Relaxed structures from a DFT study of Ni at the Σ11 (113)[1-10] symmetric tilt grain boundary in fcc Cu

They can include metastable forms and reference structures, such as a clean host or a free molecule. Learned potentials proposed many of the starting structures, and made any amorphous part.

A periodic cell (Cu175Ni), relaxed in r2SCAN with the first 24 atoms held:
176
Lattice="5.0567 -8.3857 0 5.0567 8.3857 0 0 0 24.0057" pbc="T T T"
Cu 5.689 -6.271 0
Cu 1.896 -2.078 0
Cu 4.424 -2.078 0
Cu 6.953 -2.078 0
Cu 3.16 2.115 0
Cu 5.689 2.115 0
Cu 8.217 2.115 0
Cu 4.424 6.308 0
Cu 3.16 -3.997 1.195
Cu 5.689 -3.997 1.195
Cu 1.896 0.196 1.195
Cu 4.425 0.196 1.195
Cu 6.953 0.196 1.195
Cu 9.481 0.196 1.195
Cu 3.16 4.389 1.195
Cu 5.689 4.389 1.195
Cu 3.16 -3.997 22.811
Cu 5.689 -3.997 22.811
Cu 1.896 0.196 22.811
Cu 4.425 0.196 22.811
Cu 6.953 0.196 22.811
Cu 9.481 0.196 22.811
Cu 3.16 4.389 22.811
Cu 5.689 4.389 22.811
Cu 4.427 -5.915 2.204
Cu 3.163 -1.722 2.204
Cu 5.691 -1.722 2.204
Cu 8.22 -1.722 2.204
Cu 1.899 2.471 2.204
Cu 4.427 2.471 2.204
Cu 6.955 2.471 2.204
Cu 5.691 6.664 2.204
Cu 4.43 -3.625 3.328
Cu 6.958 -3.626 3.328
Cu 0.637 0.567 3.328
Cu 3.165 0.567 3.328
Cu 5.694 0.567 3.329
Cu 8.222 0.567 3.328
Cu 4.43 4.76 3.328
Cu 6.958 4.76 3.329
Cu 5.697 -5.538 4.376
Cu 1.905 -1.345 4.376
Cu 4.433 -1.345 4.375
Cu 6.961 -1.345 4.374
Cu 3.169 2.847 4.376
Cu 5.697 2.848 4.376
Cu 8.226 2.848 4.376
Cu 4.433 7.041 4.375
Cu 3.172 -3.247 5.476
Cu 5.7 -3.247 5.474
Cu 1.907 0.946 5.475
Cu 4.436 0.946 5.475
Cu 6.964 0.946 5.475
Cu 9.492 0.946 5.475
Cu 3.172 5.138 5.475
Cu 5.7 5.138 5.476
Cu 4.441 -5.155 6.536
Cu 6.968 -5.155 6.535
Cu 0.647 -0.963 6.534
Cu 3.176 -0.963 6.533
Cu 5.704 -0.964 6.532
Cu 8.232 -0.964 6.532
Cu 4.438 3.231 6.537
Cu 6.968 3.229 6.533
Cu 5.706 -7.057 7.633
Cu 1.914 -2.864 7.634
Cu 4.444 -2.865 7.634
Cu 6.971 -2.866 7.632
Cu 3.179 1.328 7.633
Cu 5.706 1.327 7.632
Cu 8.235 1.327 7.633
Cu 4.441 5.52 7.634
Cu 3.182 -4.776 8.679
Cu 5.715 -4.775 8.686
Cu 1.917 -0.58 8.68
Cu 4.447 -0.586 8.68
Cu 6.974 -0.588 8.678
Cu 9.501 -0.585 8.68
Cu 3.176 3.61 8.687
Cu 5.709 3.609 8.679
Cu 4.448 -6.678 9.802
Cu 3.186 -2.485 9.804
Cu 5.719 -2.496 9.807
Cu 8.235 -2.496 9.806
Cu 1.921 1.719 9.804
Cu 4.45 1.707 9.801
Cu 6.978 1.706 9.802
Cu 5.712 5.901 9.804
Cu 4.465 -4.402 10.808
Ni 6.979 -4.401 10.8
Cu 0.657 -0.205 10.808
Cu 3.185 -0.205 10.808
Cu 5.713 -0.213 10.808
Cu 8.241 -0.213 10.808
Cu 4.438 3.983 10.807
Cu 6.98 3.984 10.808
Cu 5.729 -6.306 11.996
Cu 1.928 -2.125 12.003
Cu 4.455 -2.127 12.002
Cu 6.984 -2.145 11.995
Cu 3.186 2.079 11.996
Cu 5.719 2.066 12.001
Cu 8.252 2.066 12.001
Cu 4.458 6.258 12.002
Cu 4.455 -4.4 13.194
Cu 6.985 -4.399 13.179
Cu 0.662 -0.205 13.195
Cu 3.195 -0.205 13.195
Cu 5.723 -0.209 13.195
Cu 8.247 -0.21 13.195
Cu 4.457 3.985 13.194
Cu 6.984 3.985 13.196
Cu 4.454 -6.677 14.202
Cu 3.19 -2.483 14.204
Cu 5.72 -2.485 14.202
Cu 8.245 -2.485 14.202
Cu 1.926 1.713 14.201
Cu 4.455 1.709 14.202
Cu 6.983 1.711 14.203
Cu 5.717 5.903 14.204
Cu 3.188 -4.773 15.327
Cu 5.717 -4.772 15.324
Cu 1.922 -0.579 15.326
Cu 4.452 -0.581 15.327
Cu 6.979 -0.58 15.328
Cu 9.506 -0.582 15.327
Cu 3.184 3.614 15.325
Cu 5.713 3.613 15.327
Cu 5.71 -7.054 16.371
Cu 1.918 -2.861 16.373
Cu 4.447 -2.862 16.373
Cu 6.974 -2.861 16.374
Cu 3.183 1.332 16.372
Cu 5.711 1.331 16.373
Cu 8.239 1.331 16.373
Cu 4.445 5.524 16.373
Cu 4.443 -5.154 17.473
Cu 6.971 -5.154 17.473
Cu 0.65 -0.96 17.473
Cu 3.179 -0.96 17.473
Cu 5.707 -0.96 17.475
Cu 8.235 -0.96 17.475
Cu 4.442 3.232 17.474
Cu 6.971 3.233 17.472
Cu 3.175 -3.245 18.53
Cu 5.703 -3.245 18.531
Cu 1.91 0.948 18.529
Cu 4.438 0.949 18.53
Cu 6.967 0.948 18.531
Cu 9.496 0.948 18.53
Cu 3.174 5.14 18.531
Cu 5.702 5.141 18.53
Cu 5.699 -5.537 19.631
Cu 1.907 -1.344 19.63
Cu 4.435 -1.343 19.631
Cu 6.963 -1.344 19.632
Cu 3.171 2.849 19.631
Cu 5.699 2.849 19.631
Cu 8.227 2.849 19.631
Cu 4.435 7.042 19.631
Cu 4.431 -3.625 20.678
Cu 6.959 -3.625 20.678
Cu 0.638 0.568 20.677
Cu 3.166 0.568 20.677
Cu 5.695 0.568 20.678
Cu 8.223 0.568 20.678
Cu 4.431 4.761 20.678
Cu 6.959 4.761 20.677
Cu 4.427 -5.914 21.802
Cu 3.163 -1.721 21.802
Cu 5.691 -1.722 21.802
Cu 8.22 -1.722 21.802
Cu 1.899 2.471 21.802
Cu 4.427 2.471 21.802
Cu 6.956 2.471 21.802
Cu 5.692 6.664 21.802

A slab (Cu175Ni), relaxed in r2SCAN with the first 24 atoms held:
176
Lattice="5.0567 -8.3857 0 5.0567 8.3857 0 0 0 35.59" pbc="T T F"
Cu 3.157 -3.975 16.061
Cu 5.686 -3.975 16.061
Cu 1.893 0.218 16.061
Cu 4.422 0.218 16.061
Cu 6.95 0.218 16.061
Cu 9.479 0.218 16.061
Cu 3.157 4.411 16.061
Cu 5.686 4.411 16.061
Cu 5.686 -6.247 17.254
Cu 1.893 -2.054 17.254
Cu 4.422 -2.054 17.254
Cu 6.95 -2.054 17.254
Cu 3.158 2.139 17.254
Cu 5.686 2.139 17.254
Cu 8.214 2.139 17.254
Cu 4.422 6.332 17.254
Cu 3.157 -3.977 18.452
Cu 5.686 -3.977 18.452
Cu 1.893 0.216 18.452
Cu 4.422 0.216 18.452
Cu 6.95 0.216 18.452
Cu 9.479 0.216 18.452
Cu 3.157 4.409 18.452
Cu 5.686 4.409 18.452
Cu 4.448 -4.364 6.517
Cu 6.98 -4.36 6.528
Cu 0.656 -0.163 6.519
Cu 3.182 -0.166 6.516
Cu 5.707 -0.162 6.519
Cu 8.239 -0.175 6.52
Cu 4.443 4.025 6.528
Cu 6.975 4.021 6.517
Cu 4.447 -6.65 7.44
Cu 3.183 -2.457 7.435
Cu 5.707 -2.454 7.435
Cu 1.926 1.744 7.447
Cu 4.438 1.744 7.448
Cu 6.975 1.736 7.441
Cu 5.716 5.93 7.436
Cu 8.239 -2.467 7.452
Cu 3.182 -4.773 8.568
Cu 5.719 -4.772 8.568
Cu 1.918 -0.577 8.567
Cu 4.444 -0.576 8.566
Cu 6.972 -0.582 8.567
Cu 9.502 -0.582 8.567
Ni 3.18 3.612 8.556
Cu 5.7 3.613 8.568
Cu 5.705 -7.042 9.628
Cu 6.976 -2.86 9.621
Cu 1.913 -2.849 9.625
Cu 4.443 -2.848 9.625
Cu 5.707 1.343 9.629
Cu 8.235 1.343 9.629
Cu 3.178 1.355 9.624
Cu 4.437 5.525 9.621
Cu 4.44 -5.133 10.712
Cu 6.974 -5.132 10.703
Cu 0.644 -0.943 10.711
Cu 3.174 -0.938 10.712
Cu 5.704 -0.944 10.711
Cu 8.231 -0.946 10.712
Cu 4.431 3.253 10.702
Cu 6.965 3.252 10.712
Cu 3.17 -3.224 11.783
Cu 5.7 -3.225 11.781
Cu 1.905 0.969 11.782
Cu 4.434 0.969 11.781
Cu 6.962 0.967 11.784
Cu 9.491 0.967 11.784
Cu 3.17 5.16 11.783
Cu 5.696 5.16 11.781
Cu 5.696 -5.515 12.869
Cu 1.901 -1.322 12.871
Cu 4.431 -1.322 12.871
Cu 6.959 -1.323 12.873
Cu 3.166 2.871 12.87
Cu 5.692 2.871 12.868
Cu 8.223 2.87 12.871
Cu 4.43 7.063 12.873
Cu 4.427 -3.605 13.928
Cu 6.955 -3.605 13.928
Cu 0.634 0.588 13.927
Cu 3.162 0.588 13.928
Cu 5.691 0.589 13.928
Cu 8.219 0.588 13.929
Cu 4.426 4.781 13.928
Cu 6.955 4.781 13.928
Cu 4.425 -5.892 15.046
Cu 3.161 -1.7 15.046
Cu 5.689 -1.7 15.047
Cu 8.217 -1.7 15.048
Cu 1.896 2.493 15.046
Cu 4.425 2.493 15.046
Cu 6.953 2.493 15.046
Cu 5.689 6.686 15.046
Cu 4.425 -5.895 19.462
Cu 3.161 -1.701 19.461
Cu 5.689 -1.702 19.461
Cu 8.217 -1.701 19.461
Cu 1.896 2.491 19.461
Cu 4.425 2.491 19.461
Cu 6.953 2.491 19.462
Cu 5.689 6.684 19.461
Cu 4.428 -3.606 20.587
Cu 6.957 -3.605 20.587
Cu 0.636 0.587 20.587
Cu 3.164 0.587 20.587
Cu 5.692 0.587 20.587
Cu 8.221 0.587 20.586
Cu 4.428 4.78 20.587
Cu 6.957 4.78 20.587
Cu 5.695 -5.517 21.634
Cu 1.903 -1.325 21.635
Cu 4.431 -1.324 21.634
Cu 6.96 -1.324 21.634
Cu 3.167 2.868 21.634
Cu 5.695 2.869 21.634
Cu 8.224 2.868 21.635
Cu 4.431 7.061 21.634
Cu 3.17 -3.227 22.734
Cu 5.699 -3.226 22.734
Cu 1.906 0.966 22.734
Cu 4.434 0.966 22.735
Cu 6.963 0.966 22.734
Cu 9.491 0.966 22.734
Cu 3.17 5.159 22.734
Cu 5.699 5.159 22.734
Cu 4.439 -5.135 23.798
Cu 6.967 -5.135 23.797
Cu 0.646 -0.942 23.798
Cu 3.174 -0.942 23.798
Cu 5.703 -0.942 23.798
Cu 8.231 -0.942 23.797
Cu 4.439 3.251 23.797
Cu 6.967 3.251 23.798
Cu 5.707 -7.043 24.887
Cu 1.915 -2.85 24.887
Cu 4.443 -2.85 24.887
Cu 6.972 -2.85 24.887
Cu 3.179 1.343 24.887
Cu 5.707 1.343 24.887
Cu 8.236 1.343 24.887
Cu 4.443 5.536 24.887
Cu 3.183 -4.762 25.962
Cu 5.712 -4.762 25.962
Cu 1.919 -0.569 25.962
Cu 4.447 -0.569 25.962
Cu 6.976 -0.569 25.962
Cu 9.504 -0.569 25.962
Cu 3.183 3.624 25.962
Cu 5.711 3.624 25.962
Cu 4.45 -6.686 27.033
Cu 3.186 -2.493 27.033
Cu 5.714 -2.493 27.033
Cu 8.242 -2.493 27.033
Cu 1.922 1.7 27.033
Cu 4.45 1.7 27.033
Cu 6.978 1.7 27.033
Cu 5.714 5.892 27.033
Cu 4.452 -4.375 28.157
Cu 6.981 -4.375 28.158
Cu 0.66 -0.182 28.157
Cu 3.188 -0.182 28.158
Cu 5.716 -0.182 28.157
Cu 8.245 -0.182 28.157
Cu 4.452 4.011 28.158
Cu 6.98 4.011 28.157
Cu 5.716 -6.28 29.085
Cu 1.924 -2.087 29.085
Cu 4.452 -2.087 29.085
Cu 6.981 -2.087 29.085
Cu 3.188 2.106 29.085
Cu 5.716 2.106 29.085
Cu 8.245 2.106 29.085
Cu 4.452 6.299 29.085

A slab (Cu175Ni), relaxed in r2SCAN with the first 24 atoms held:
176
Lattice="5.0567 -8.3857 0 5.0567 8.3857 0 0 0 35.59" pbc="T T F"
Cu 3.157 -3.975 16.061
Cu 5.686 -3.975 16.061
Cu 1.893 0.218 16.061
Cu 4.422 0.218 16.061
Cu 6.95 0.218 16.061
Cu 9.479 0.218 16.061
Cu 3.157 4.411 16.061
Cu 5.686 4.411 16.061
Cu 5.686 -6.247 17.254
Cu 1.893 -2.054 17.254
Cu 4.422 -2.054 17.254
Cu 6.95 -2.054 17.254
Cu 3.158 2.139 17.254
Cu 5.686 2.139 17.254
Cu 8.214 2.139 17.254
Cu 4.422 6.332 17.254
Cu 3.157 -3.977 18.452
Cu 5.686 -3.977 18.452
Cu 1.893 0.216 18.452
Cu 4.422 0.216 18.452
Cu 6.95 0.216 18.452
Cu 9.479 0.216 18.452
Cu 3.157 4.409 18.452
Cu 5.686 4.409 18.452
Cu 4.448 -4.37 6.507
Cu 6.976 -4.37 6.507
Cu 0.655 -0.178 6.507
Cu 3.184 -0.178 6.507
Cu 5.712 -0.178 6.507
Cu 8.241 -0.177 6.507
Cu 4.448 4.015 6.507
Cu 6.976 4.015 6.507
Cu 4.448 -6.657 7.431
Cu 3.184 -2.465 7.431
Cu 5.712 -2.465 7.431
Cu 8.241 -2.465 7.431
Cu 1.919 1.728 7.431
Cu 4.448 1.728 7.431
Cu 6.976 1.728 7.431
Cu 5.712 5.921 7.431
Cu 3.182 -4.777 8.56
Cu 5.71 -4.777 8.56
Cu 1.918 -0.584 8.559
Cu 4.446 -0.584 8.56
Cu 6.974 -0.584 8.56
Cu 9.503 -0.584 8.559
Cu 3.182 3.609 8.56
Cu 5.71 3.609 8.56
Cu 5.707 -7.044 9.624
Cu 1.915 -2.852 9.624
Cu 4.443 -2.852 9.624
Cu 6.972 -2.852 9.624
Cu 3.179 1.341 9.623
Cu 5.707 1.341 9.624
Cu 8.236 1.341 9.624
Cu 4.443 5.534 9.624
Cu 4.439 -5.135 10.71
Cu 6.968 -5.135 10.71
Cu 0.647 -0.942 10.709
Cu 3.175 -0.942 10.709
Cu 5.704 -0.942 10.71
Cu 8.232 -0.942 10.71
Cu 4.439 3.251 10.71
Cu 6.968 3.251 10.71
Cu 3.17 -3.225 11.782
Cu 5.698 -3.225 11.782
Cu 1.906 0.968 11.782
Cu 4.434 0.968 11.782
Cu 6.963 0.968 11.782
Cu 9.491 0.968 11.782
Cu 3.17 5.161 11.782
Cu 5.699 5.161 11.782
Cu 5.695 -5.515 12.871
Cu 1.902 -1.323 12.87
Cu 4.43 -1.323 12.871
Cu 6.959 -1.322 12.871
Cu 3.166 2.87 12.87
Cu 5.695 2.87 12.871
Cu 8.223 2.87 12.87
Cu 4.43 7.063 12.871
Cu 4.427 -3.605 13.928
Cu 6.955 -3.605 13.928
Cu 0.634 0.588 13.928
Cu 3.163 0.588 13.928
Cu 5.691 0.588 13.928
Cu 8.219 0.588 13.928
Cu 4.427 4.781 13.928
Cu 6.955 4.781 13.928
Cu 4.425 -5.893 15.046
Cu 3.161 -1.7 15.046
Cu 5.689 -1.7 15.046
Cu 8.218 -1.7 15.046
Cu 1.897 2.493 15.046
Cu 4.425 2.493 15.046
Cu 6.954 2.493 15.046
Cu 5.689 6.686 15.046
Cu 4.425 -5.894 19.462
Cu 3.161 -1.702 19.461
Cu 5.689 -1.702 19.461
Cu 8.218 -1.702 19.46
Cu 1.897 2.491 19.462
Cu 4.425 2.491 19.462
Cu 6.953 2.491 19.462
Cu 5.689 6.684 19.461
Cu 4.429 -3.606 20.587
Cu 6.957 -3.606 20.586
Cu 0.636 0.587 20.587
Cu 3.164 0.587 20.587
Cu 5.693 0.587 20.587
Cu 8.221 0.587 20.586
Cu 4.428 4.779 20.586
Cu 6.957 4.779 20.587
Cu 5.697 -5.517 21.638
Cu 1.903 -1.325 21.634
Cu 4.432 -1.325 21.634
Cu 6.96 -1.325 21.633
Cu 3.167 2.869 21.636
Cu 5.694 2.869 21.638
Cu 8.224 2.868 21.634
Cu 4.431 7.06 21.633
Cu 3.171 -3.226 22.733
Cu 5.7 -3.227 22.734
Cu 1.906 0.967 22.734
Cu 4.435 0.967 22.734
Cu 6.963 0.966 22.733
Cu 9.491 0.966 22.733
Cu 3.17 5.158 22.731
Cu 5.697 5.158 22.734
Cu 4.439 -5.134 23.797
Cu 6.973 -5.133 23.805
Cu 0.645 -0.943 23.796
Cu 3.175 -0.938 23.797
Cu 5.704 -0.944 23.797
Cu 8.232 -0.944 23.796
Cu 4.432 3.252 23.805
Cu 6.966 3.251 23.797
Cu 5.707 -7.041 24.883
Cu 6.977 -2.857 24.886
Cu 1.914 -2.848 24.884
Cu 4.444 -2.848 24.884
Cu 5.708 1.344 24.883
Cu 8.236 1.344 24.884
Cu 3.179 1.354 24.886
Cu 4.438 5.528 24.886
Ni 3.182 3.628 25.948
Cu 3.183 -4.758 25.96
Cu 5.723 -4.758 25.955
Cu 1.919 -0.562 25.958
Cu 4.447 -0.562 25.958
Cu 6.975 -0.568 25.958
Cu 9.505 -0.568 25.958
Cu 5.7 3.626 25.955
Cu 4.452 -6.68 27.027
Cu 3.186 -2.487 27.028
Cu 5.712 -2.487 27.025
Cu 8.242 -2.5 27.019
Cu 1.928 1.714 27.022
Cu 4.442 1.714 27.023
Cu 6.975 1.705 27.027
Cu 5.716 5.897 27.024
Cu 6.987 -4.376 28.126
Cu 0.66 -0.175 28.149
Cu 5.714 -0.174 28.149
Cu 8.244 -0.181 28.147
Cu 4.445 4.009 28.125
Cu 4.456 -4.367 28.151
Cu 3.187 -0.172 28.154
Cu 6.976 4.018 28.151
Cu 5.719 -6.271 29.076
Cu 1.923 -2.079 29.078
Cu 4.451 -2.079 29.078
Cu 6.979 -2.089 29.071
Cu 3.187 2.11 29.084
Cu 5.712 2.115 29.076
Cu 8.244 2.112 29.074
Cu 4.452 6.296 29.071

A slab (Cu175Ni), relaxed in r2SCAN with the first 24 atoms held:
176
Lattice="5.0567 -8.3857 0 5.0567 8.3857 0 0 0 35.59" pbc="T T F"
Cu 3.157 -3.975 16.061
Cu 5.686 -3.975 16.061
Cu 1.893 0.218 16.061
Cu 4.422 0.218 16.061
Cu 6.95 0.218 16.061
Cu 9.479 0.218 16.061
Cu 3.157 4.411 16.061
Cu 5.686 4.411 16.061
Cu 5.686 -6.247 17.254
Cu 1.893 -2.054 17.254
Cu 4.422 -2.054 17.254
Cu 6.95 -2.054 17.254
Cu 3.158 2.139 17.254
Cu 5.686 2.139 17.254
Cu 8.214 2.139 17.254
Cu 4.422 6.332 17.254
Cu 3.157 -3.977 18.452
Cu 5.686 -3.977 18.452
Cu 1.893 0.216 18.452
Cu 4.422 0.216 18.452
Cu 6.95 0.216 18.452
Cu 9.479 0.216 18.452
Cu 3.157 4.409 18.452
Cu 5.686 4.409 18.452
Cu 4.448 -4.371 6.507
Cu 6.976 -4.371 6.507
Cu 0.655 -0.178 6.507
Cu 3.184 -0.178 6.507
Cu 5.712 -0.178 6.507
Cu 8.241 -0.178 6.507
Cu 4.448 4.015 6.507
Cu 6.976 4.015 6.507
Cu 4.448 -6.658 7.431
Cu 3.184 -2.465 7.431
Cu 5.712 -2.465 7.431
Cu 8.241 -2.465 7.431
Cu 1.92 1.728 7.431
Cu 4.448 1.728 7.431
Cu 6.976 1.728 7.431
Cu 5.712 5.921 7.431
Cu 3.182 -4.777 8.56
Cu 5.71 -4.777 8.56
Cu 1.918 -0.584 8.56
Cu 4.446 -0.584 8.559
Cu 6.974 -0.584 8.56
Cu 9.503 -0.584 8.559
Cu 3.182 3.609 8.56
Cu 5.71 3.609 8.56
Cu 5.707 -7.045 9.624
Cu 1.915 -2.852 9.624
Cu 4.443 -2.852 9.624
Cu 6.971 -2.852 9.624
Cu 3.179 1.341 9.624
Cu 5.707 1.341 9.624
Cu 8.236 1.341 9.624
Cu 4.443 5.534 9.624
Cu 4.439 -5.135 10.71
Cu 6.968 -5.135 10.71
Cu 0.647 -0.942 10.709
Cu 3.175 -0.942 10.71
Cu 5.703 -0.942 10.71
Cu 8.232 -0.942 10.71
Cu 4.439 3.251 10.71
Cu 6.968 3.251 10.71
Cu 3.17 -3.225 11.782
Cu 5.698 -3.225 11.782
Cu 1.906 0.968 11.782
Cu 4.434 0.968 11.782
Cu 6.963 0.968 11.782
Cu 9.491 0.968 11.782
Cu 3.17 5.161 11.782
Cu 5.698 5.161 11.782
Cu 5.695 -5.515 12.871
Cu 1.902 -1.323 12.87
Cu 4.43 -1.323 12.871
Cu 6.959 -1.323 12.871
Cu 3.166 2.87 12.871
Cu 5.695 2.87 12.871
Cu 8.223 2.87 12.871
Cu 4.43 7.063 12.871
Cu 4.427 -3.605 13.928
Cu 6.955 -3.605 13.928
Cu 0.634 0.588 13.928
Cu 3.163 0.588 13.928
Cu 5.691 0.588 13.928
Cu 8.219 0.588 13.928
Cu 4.427 4.781 13.928
Cu 6.955 4.781 13.928
Cu 4.425 -5.893 15.046
Cu 3.161 -1.7 15.046
Cu 5.689 -1.7 15.046
Cu 8.218 -1.7 15.046
Cu 1.897 2.493 15.046
Cu 4.425 2.493 15.046
Cu 6.953 2.493 15.046
Cu 5.69 6.686 15.046
Cu 4.425 -5.894 19.461
Cu 3.161 -1.702 19.461
Cu 5.689 -1.702 19.461
Cu 8.218 -1.702 19.461
Cu 1.897 2.491 19.461
Cu 4.425 2.491 19.461
Cu 6.954 2.492 19.461
Cu 5.689 6.684 19.462
Cu 4.429 -3.605 20.587
Cu 6.957 -3.606 20.587
Cu 0.636 0.587 20.586
Cu 3.165 0.587 20.586
Cu 5.694 0.588 20.587
Cu 8.221 0.588 20.587
Cu 4.429 4.78 20.587
Cu 6.957 4.781 20.587
Cu 5.696 -5.517 21.634
Cu 1.903 -1.324 21.635
Cu 4.432 -1.323 21.634
Cu 6.96 -1.324 21.634
Cu 3.168 2.868 21.634
Cu 5.696 2.869 21.635
Cu 8.224 2.869 21.635
Cu 4.431 7.062 21.634
Cu 3.171 -3.226 22.734
Cu 5.699 -3.226 22.733
Cu 1.907 0.966 22.732
Cu 4.436 0.967 22.733
Cu 6.963 0.968 22.735
Cu 9.491 0.967 22.733
Cu 3.171 5.16 22.733
Cu 5.7 5.16 22.734
Cu 4.439 -5.134 23.799
Cu 6.968 -5.134 23.795
Cu 0.646 -0.942 23.798
Cu 3.175 -0.942 23.798
Cu 5.704 -0.941 23.799
Cu 8.232 -0.941 23.799
Cu 4.44 3.252 23.799
Cu 6.968 3.252 23.799
Cu 5.707 -7.043 24.882
Cu 6.972 -2.85 24.883
Cu 1.915 -2.848 24.888
Cu 4.443 -2.848 24.886
Cu 3.181 1.342 24.882
Cu 5.709 1.344 24.888
Cu 8.236 1.345 24.888
Cu 4.444 5.537 24.886
Cu 3.183 -4.759 25.966
Cu 5.712 -4.763 25.96
Cu 1.919 -0.564 25.965
Cu 4.448 -0.566 25.965
Cu 6.976 -0.569 25.964
Cu 9.504 -0.566 25.965
Cu 3.183 3.622 25.96
Cu 5.712 3.626 25.966
Cu 4.45 -6.684 27.032
Cu 3.186 -2.485 27.034
Cu 5.715 -2.494 27.027
Cu 8.241 -2.496 27.027
Cu 1.922 1.704 27.022
Cu 4.45 1.701 27.032
Cu 6.978 1.7 27.035
Cu 5.714 5.9 27.033
Ni 6.98 -4.387 28.076
Cu 4.467 -4.36 28.154
Cu 0.656 -0.164 28.163
Cu 3.191 -0.164 28.163
Cu 5.722 -0.186 28.163
Cu 8.237 -0.186 28.163
Cu 4.438 4.026 28.154
Cu 6.981 4.02 28.155
Cu 5.73 -6.239 29.072
Cu 1.923 -2.071 29.081
Cu 4.448 -2.077 29.083
Cu 6.979 -2.14 29.073
Cu 3.174 2.147 29.072
Cu 5.709 2.115 29.077
Cu 8.251 2.115 29.077
Cu 4.454 6.308 29.082
